Relaxed structures from a DFT study of (CH3)3CNH adsorbed on Si-terminated tetragonal MoSi2(112)

They can include metastable forms and reference structures, such as a clean host or a free molecule. Learned potentials proposed many of the starting structures, and made any amorphous part.

A slab (C4H10Mo24NSi60), relaxed in rev-vdW-DF2 with the first 48 atoms held:
99
Lattice="12.8556 0 0 -3.222 9.6417 0 0 0 27.5" pbc="T T F"
Si 3.178 3.18 6
Si 9.606 3.18 6
Si -0.039 6.394 6
Si 6.389 6.394 6
Si 3.172 9.608 6
Si 9.6 9.608 6
Si 5.609 2.397 6.673
Si 12.036 2.397 6.673
Si 2.392 5.611 6.673
Si 8.82 5.611 6.673
Si -0.825 8.825 6.673
Si 5.603 8.825 6.673
Mo 1.581 1.583 7.321
Mo 8.009 1.583 7.321
Mo 4.793 4.797 7.321
Mo 11.22 4.797 7.321
Mo 1.576 8.011 7.321
Mo 8.004 8.011 7.321
Si 3.982 0.769 7.968
Si 10.41 0.769 7.968
Si 0.765 3.983 7.968
Si 7.193 3.983 7.968
Si 3.977 7.197 7.968
Si 10.404 7.197 7.968
Si 3.196 3.199 8.641
Si 9.624 3.199 8.641
Si -0.02 6.413 8.641
Si 6.407 6.413 8.641
Si 3.191 9.627 8.641
Si 9.619 9.627 8.641
Mo 5.597 2.385 9.289
Mo 12.024 2.385 9.289
Mo 2.38 5.599 9.289
Mo 8.808 5.599 9.289
Mo -0.836 8.813 9.289
Mo 5.591 8.813 9.289
Si 1.57 1.571 9.937
Si 7.997 1.571 9.937
Si 4.781 4.785 9.937
Si 11.209 4.785 9.937
Si 1.564 7.999 9.937
Si 7.992 7.999 9.937
Si 4 0.787 10.609
Si 10.428 0.787 10.609
Si 0.784 4.001 10.609
Si 7.212 4.001 10.609
Si 3.995 7.215 10.609
Si 10.423 7.215 10.609
Mo 3.188 3.188 11.256
Mo 9.624 3.187 11.255
Mo -0.026 6.406 11.261
Mo 6.397 6.409 11.257
Mo 3.182 9.618 11.254
Mo 9.612 9.618 11.262
Si 12.033 2.406 11.848
Si 2.394 5.618 11.849
Si 8.825 5.617 11.844
Si -0.825 8.833 11.846
Si 5.601 8.835 11.846
Si 5.614 2.402 11.857
Si 1.59 1.57 12.726
Si 4.809 4.772 12.747
Si 11.226 4.786 12.737
Si 1.591 7.999 12.733
Si 8.007 7.997 12.728
Si 8.008 1.579 12.768
Mo 7.232 4.011 13.149
Mo 4.026 0.811 13.171
Mo 10.45 0.804 13.167
Mo 0.808 4.02 13.165
Mo -2.411 7.235 13.173
Mo 4.019 7.236 13.171
Si 3.221 3.136 13.845
Si 3.212 9.602 13.829
Si 9.639 3.155 13.857
Si 0.004 6.36 13.858
Si 6.423 6.358 13.856
Si 9.636 9.575 13.861
Si -0.612 2.305 14.319
Si 2.633 5.489 14.321
Si 8.965 5.538 14.308
Si -0.606 8.737 14.309
Si 5.781 8.752 14.32
Si 5.831 2.318 14.503
N 5.901 2.493 16.217
H 1.721 9.531 16.381
H 6.399 3.341 16.491
H 3.248 1.786 16.561
H 6.531 0.038 17.187
C 5.462 0.292 17.264
C 5.274 1.81 17.376
C 3.777 2.151 17.454
H 3.632 3.24 17.522
H 1.823 9.434 18.151
H 3.315 1.681 18.337
H 7.062 2.083 18.589
C 5.988 2.319 18.633
H 5.872 3.41 18.731
H 5.566 1.851 19.534

A slab (C4H10Mo24NSi60), relaxed in rev-vdW-DF2 with the first 48 atoms held:
99
Lattice="12.8556 0 0 -3.222 9.6417 0 0 0 27.5" pbc="T T F"
Si 3.178 3.18 6
Si 9.606 3.18 6
Si -0.039 6.394 6
Si 6.389 6.394 6
Si 3.172 9.608 6
Si 9.6 9.608 6
Si 5.609 2.397 6.673
Si 12.036 2.397 6.673
Si 2.392 5.611 6.673
Si 8.82 5.611 6.673
Si -0.825 8.825 6.673
Si 5.603 8.825 6.673
Mo 1.581 1.583 7.321
Mo 8.009 1.583 7.321
Mo 4.793 4.797 7.321
Mo 11.22 4.797 7.321
Mo 1.576 8.011 7.321
Mo 8.004 8.011 7.321
Si 3.982 0.769 7.968
Si 10.41 0.769 7.968
Si 0.765 3.983 7.968
Si 7.193 3.983 7.968
Si 3.977 7.197 7.968
Si 10.404 7.197 7.968
Si 3.196 3.199 8.641
Si 9.624 3.199 8.641
Si -0.02 6.413 8.641
Si 6.407 6.413 8.641
Si 3.191 9.627 8.641
Si 9.619 9.627 8.641
Mo 5.597 2.385 9.289
Mo 12.024 2.385 9.289
Mo 2.38 5.599 9.289
Mo 8.808 5.599 9.289
Mo -0.836 8.813 9.289
Mo 5.591 8.813 9.289
Si 1.57 1.571 9.937
Si 7.997 1.571 9.937
Si 4.781 4.785 9.937
Si 11.209 4.785 9.937
Si 1.564 7.999 9.937
Si 7.992 7.999 9.937
Si 4 0.787 10.609
Si 10.428 0.787 10.609
Si 0.784 4.001 10.609
Si 7.212 4.001 10.609
Si 3.995 7.215 10.609
Si 10.423 7.215 10.609
Mo 3.19 3.19 11.262
Mo 9.615 3.191 11.255
Mo -0.02 6.401 11.255
Mo 6.399 6.402 11.255
Mo 3.185 9.62 11.261
Mo 9.608 9.623 11.257
Si 5.608 2.405 11.846
Si 12.034 2.407 11.846
Si 2.388 5.62 11.848
Si -0.82 8.831 11.844
Si 5.605 8.832 11.849
Si 8.826 5.616 11.856
Si 1.584 1.57 12.729
Si 8.024 1.572 12.733
Si 4.8 4.784 12.726
Si 1.581 8 12.737
Si 8.02 7.988 12.747
Si 11.217 4.793 12.772
Mo -2.414 7.226 13.149
Mo 4.022 0.808 13.173
Mo 10.451 0.808 13.171
Mo 0.806 4.019 13.167
Mo 7.237 4.027 13.172
Mo 4.019 7.234 13.165
Si 9.642 3.179 13.834
Si 6.43 6.354 13.841
Si 3.213 3.148 13.861
Si -0.006 6.371 13.857
Si 3.215 9.575 13.858
Si 9.633 9.575 13.856
Si -0.651 2.333 14.32
Si 5.826 2.311 14.309
Si 2.598 5.52 14.319
Si 5.838 8.709 14.322
Si -0.684 8.756 14.308
Si 9.017 5.552 14.502
N 9.079 5.742 16.215
H 8.134 3.145 16.419
H 6.415 5.028 16.516
H 9.612 6.57 16.484
H 9.692 3.32 17.276
C 8.62 3.57 17.31
C 8.423 5.09 17.376
C 6.923 5.425 17.407
H 6.772 6.516 17.435
H 8.174 3.09 18.195
H 6.444 4.983 18.295
H 10.177 5.409 18.628
C 9.1 5.638 18.636
H 8.973 6.731 18.701
H 8.657 5.193 19.538

A slab (C4H10Mo24NSi60), relaxed in rev-vdW-DF2 with the first 48 atoms held:
99
Lattice="12.8556 0 0 -3.222 9.6417 0 0 0 27.5" pbc="T T F"
Si 3.178 3.18 6
Si 9.606 3.18 6
Si -0.039 6.394 6
Si 6.389 6.394 6
Si 3.172 9.608 6
Si 9.6 9.608 6
Si 5.609 2.397 6.673
Si 12.036 2.397 6.673
Si 2.392 5.611 6.673
Si 8.82 5.611 6.673
Si -0.825 8.825 6.673
Si 5.603 8.825 6.673
Mo 1.581 1.583 7.321
Mo 8.009 1.583 7.321
Mo 4.793 4.797 7.321
Mo 11.22 4.797 7.321
Mo 1.576 8.011 7.321
Mo 8.004 8.011 7.321
Si 3.982 0.769 7.968
Si 10.41 0.769 7.968
Si 0.765 3.983 7.968
Si 7.193 3.983 7.968
Si 3.977 7.197 7.968
Si 10.404 7.197 7.968
Si 3.196 3.199 8.641
Si 9.624 3.199 8.641
Si -0.02 6.413 8.641
Si 6.407 6.413 8.641
Si 3.191 9.627 8.641
Si 9.619 9.627 8.641
Mo 5.597 2.385 9.289
Mo 12.024 2.385 9.289
Mo 2.38 5.599 9.289
Mo 8.808 5.599 9.289
Mo -0.836 8.813 9.289
Mo 5.591 8.813 9.289
Si 1.57 1.571 9.937
Si 7.997 1.571 9.937
Si 4.781 4.785 9.937
Si 11.209 4.785 9.937
Si 1.564 7.999 9.937
Si 7.992 7.999 9.937
Si 4 0.787 10.609
Si 10.428 0.787 10.609
Si 0.784 4.001 10.609
Si 7.212 4.001 10.609
Si 3.995 7.215 10.609
Si 10.423 7.215 10.609
Mo 3.187 3.189 11.262
Mo 9.621 3.198 11.288
Mo -0.039 6.406 11.269
Mo 6.401 6.401 11.256
Mo 3.181 9.615 11.26
Mo 9.616 9.605 11.267
Si 5.606 2.404 11.848
Si 8.802 5.644 11.836
Si 12.04 2.398 11.863
Si 2.397 5.614 11.858
Si -0.834 8.825 11.862
Si 5.614 8.821 11.86
Si 1.608 1.575 12.723
Si 8.003 1.55 12.701
Si 4.798 4.784 12.733
Si 11.244 4.777 12.723
Si 1.604 8.007 12.708
Si 8.007 7.984 12.742
Mo 4.037 0.82 13.166
Mo 10.462 0.796 13.173
Mo 0.812 4.026 13.17
Mo 7.228 4.018 13.159
Mo -2.404 7.247 13.233
Mo 4.021 7.24 13.168
Si 0.034 6.365 13.841
Si -3.192 9.595 13.832
Si 9.629 3.039 13.879
Si 3.229 3.158 13.862
Si 6.43 6.358 13.856
Si 3.224 9.589 13.862
Si 9.165 5.279 14.244
Si 5.822 2.319 14.329
Si -0.497 8.715 14.344
Si -0.53 2.262 14.355
Si 2.616 5.521 14.35
Si 5.79 8.742 14.36
N 9.549 6.534 15.44
H 8.737 7.166 15.491
H 11.224 4.571 16.324
H -0.673 6.075 16.361
C -1.501 5.534 16.843
C 10.072 6.358 16.839
H -1.765 8.287 16.845
H 8.799 4.627 17.231
C -2.535 7.751 17.422
H 9.399 8.356 17.409
C 8.98 5.633 17.642
H 8.031 6.191 17.61
H -1.202 5.323 17.881
H -2.192 7.673 18.464
H 9.282 5.528 18.694

A slab (C4H10Mo24NSi60), relaxed in rev-vdW-DF2 with the first 48 atoms held:
99
Lattice="12.8556 0 0 -3.222 9.6417 0 0 0 27.5" pbc="T T F"
Si 3.178 3.18 6
Si 9.606 3.18 6
Si -0.039 6.394 6
Si 6.389 6.394 6
Si 3.172 9.608 6
Si 9.6 9.608 6
Si 5.609 2.397 6.673
Si 12.036 2.397 6.673
Si 2.392 5.611 6.673
Si 8.82 5.611 6.673
Si -0.825 8.825 6.673
Si 5.603 8.825 6.673
Mo 1.581 1.583 7.321
Mo 8.009 1.583 7.321
Mo 4.793 4.797 7.321
Mo 11.22 4.797 7.321
Mo 1.576 8.011 7.321
Mo 8.004 8.011 7.321
Si 3.982 0.769 7.968
Si 10.41 0.769 7.968
Si 0.765 3.983 7.968
Si 7.193 3.983 7.968
Si 3.977 7.197 7.968
Si 10.404 7.197 7.968
Si 3.196 3.199 8.641
Si 9.624 3.199 8.641
Si -0.02 6.413 8.641
Si 6.407 6.413 8.641
Si 3.191 9.627 8.641
Si 9.619 9.627 8.641
Mo 5.597 2.385 9.289
Mo 12.024 2.385 9.289
Mo 2.38 5.599 9.289
Mo 8.808 5.599 9.289
Mo -0.836 8.813 9.289
Mo 5.591 8.813 9.289
Si 1.57 1.571 9.937
Si 7.997 1.571 9.937
Si 4.781 4.785 9.937
Si 11.209 4.785 9.937
Si 1.564 7.999 9.937
Si 7.992 7.999 9.937
Si 4 0.787 10.609
Si 10.428 0.787 10.609
Si 0.784 4.001 10.609
Si 7.212 4.001 10.609
Si 3.995 7.215 10.609
Si 10.423 7.215 10.609
Mo 3.194 3.188 11.255
Mo 9.616 3.188 11.256
Mo -0.031 6.408 11.256
Mo 6.402 6.405 11.26
Mo 3.185 9.618 11.261
Mo 9.61 9.617 11.252
Si 5.605 2.406 11.848
Si 2.397 5.618 11.844
Si 8.82 5.618 11.847
Si -0.825 8.834 11.845
Si 5.601 8.834 11.847
Si 12.046 2.4 11.857
Si 8.017 1.569 12.724
Si 4.799 4.789 12.736
Si 11.234 4.774 12.747
Si 1.578 8.002 12.735
Si 8.019 7.999 12.725
Si 1.572 1.575 12.782
Mo 4.022 0.806 13.165
Mo 10.457 0.814 13.174
Mo 0.8 4.012 13.159
Mo 7.236 4.021 13.166
Mo -2.409 7.235 13.168
Mo 4.02 7.237 13.173
Si 9.641 3.135 13.847
Si 3.215 3.162 13.849
Si -0.006 6.379 13.849
Si 9.621 9.608 13.84
Si 6.435 6.359 13.856
Si 3.211 9.577 13.859
Si 5.816 2.304 14.319
Si 9.064 5.49 14.318
Si 2.527 5.559 14.306
Si 5.847 8.727 14.312
Si -0.698 8.799 14.323
Si -0.65 2.378 14.513
N 11.996 2.241 16.223
H 1.713 3.137 16.419
H -0.188 4.884 16.392
H 11.299 1.548 16.501
C 1.284 2.727 17.345
C -0.571 4.436 17.321
H 11.195 4.588 17.349
H 1.525 1.654 17.387
C -0.238 2.937 17.372
H 1.763 3.232 18.198
H -0.118 4.967 18.172
C 12.034 2.321 18.647
H 12.259 1.245 18.697
H 10.942 2.457 18.68
H -0.391 2.803 19.537

A slab (C4H10Mo24NSi60), relaxed in rev-vdW-DF2 with the first 48 atoms held:
99
Lattice="12.8556 0 0 -3.222 9.6417 0 0 0 27.5" pbc="T T F"
Si 3.178 3.18 6
Si 9.606 3.18 6
Si -0.039 6.394 6
Si 6.389 6.394 6
Si 3.172 9.608 6
Si 9.6 9.608 6
Si 5.609 2.397 6.673
Si 12.036 2.397 6.673
Si 2.392 5.611 6.673
Si 8.82 5.611 6.673
Si -0.825 8.825 6.673
Si 5.603 8.825 6.673
Mo 1.581 1.583 7.321
Mo 8.009 1.583 7.321
Mo 4.793 4.797 7.321
Mo 11.22 4.797 7.321
Mo 1.576 8.011 7.321
Mo 8.004 8.011 7.321
Si 3.982 0.769 7.968
Si 10.41 0.769 7.968
Si 0.765 3.983 7.968
Si 7.193 3.983 7.968
Si 3.977 7.197 7.968
Si 10.404 7.197 7.968
Si 3.196 3.199 8.641
Si 9.624 3.199 8.641
Si -0.02 6.413 8.641
Si 6.407 6.413 8.641
Si 3.191 9.627 8.641
Si 9.619 9.627 8.641
Mo 5.597 2.385 9.289
Mo 12.024 2.385 9.289
Mo 2.38 5.599 9.289
Mo 8.808 5.599 9.289
Mo -0.836 8.813 9.289
Mo 5.591 8.813 9.289
Si 1.57 1.571 9.937
Si 7.997 1.571 9.937
Si 4.781 4.785 9.937
Si 11.209 4.785 9.937
Si 1.564 7.999 9.937
Si 7.992 7.999 9.937
Si 4 0.787 10.609
Si 10.428 0.787 10.609
Si 0.784 4.001 10.609
Si 7.212 4.001 10.609
Si 3.995 7.215 10.609
Si 10.423 7.215 10.609
Mo 3.191 3.19 11.261
Mo 9.615 3.189 11.252
Mo -0.022 6.402 11.255
Mo 6.4 6.402 11.256
Mo 3.185 9.619 11.26
Mo 9.608 9.622 11.256
Si 5.607 2.406 11.847
Si 12.036 2.406 11.845
Si 2.388 5.62 11.848
Si -0.82 8.832 11.844
Si 5.603 8.832 11.848
Si 8.83 5.614 11.857
Si 1.583 1.575 12.736
Si 8.025 1.571 12.724
Si 4.8 4.783 12.724
Si 1.582 8.003 12.736
Si 8.018 7.988 12.748
Si 11.211 4.789 12.781
Mo 4.025 0.81 13.173
Mo 10.451 0.807 13.168
Mo 0.805 4.02 13.165
Mo 7.241 4.028 13.174
Mo 4.019 7.234 13.166
Mo 10.439 7.226 13.159
Si 9.626 3.181 13.84
Si 6.424 6.349 13.846
Si -0.001 6.377 13.848
Si 9.633 9.594 13.849
Si 3.217 3.15 13.859
Si 3.218 9.573 13.856
Si 5.852 2.299 14.312
Si -0.696 2.374 14.323
Si 2.599 5.518 14.319
Si 5.846 8.705 14.318
Si -0.692 8.774 14.306
Si 8.987 5.594 14.513
N 8.777 5.458 16.223
H -1.494 6.329 16.411
H 9.475 8.094 16.4
H 8.078 4.769 16.502
C -1.924 5.918 17.337
C 9.094 7.645 17.329
H 11.162 4.842 17.37
C 9.413 6.143 17.372
H 8.006 7.808 17.365
H -1.435 6.412 18.19
H 9.558 8.168 18.179
C 8.83 5.528 18.648
H 9.045 4.449 18.693
H 7.739 5.673 18.686
H 9.268 6.002 19.538
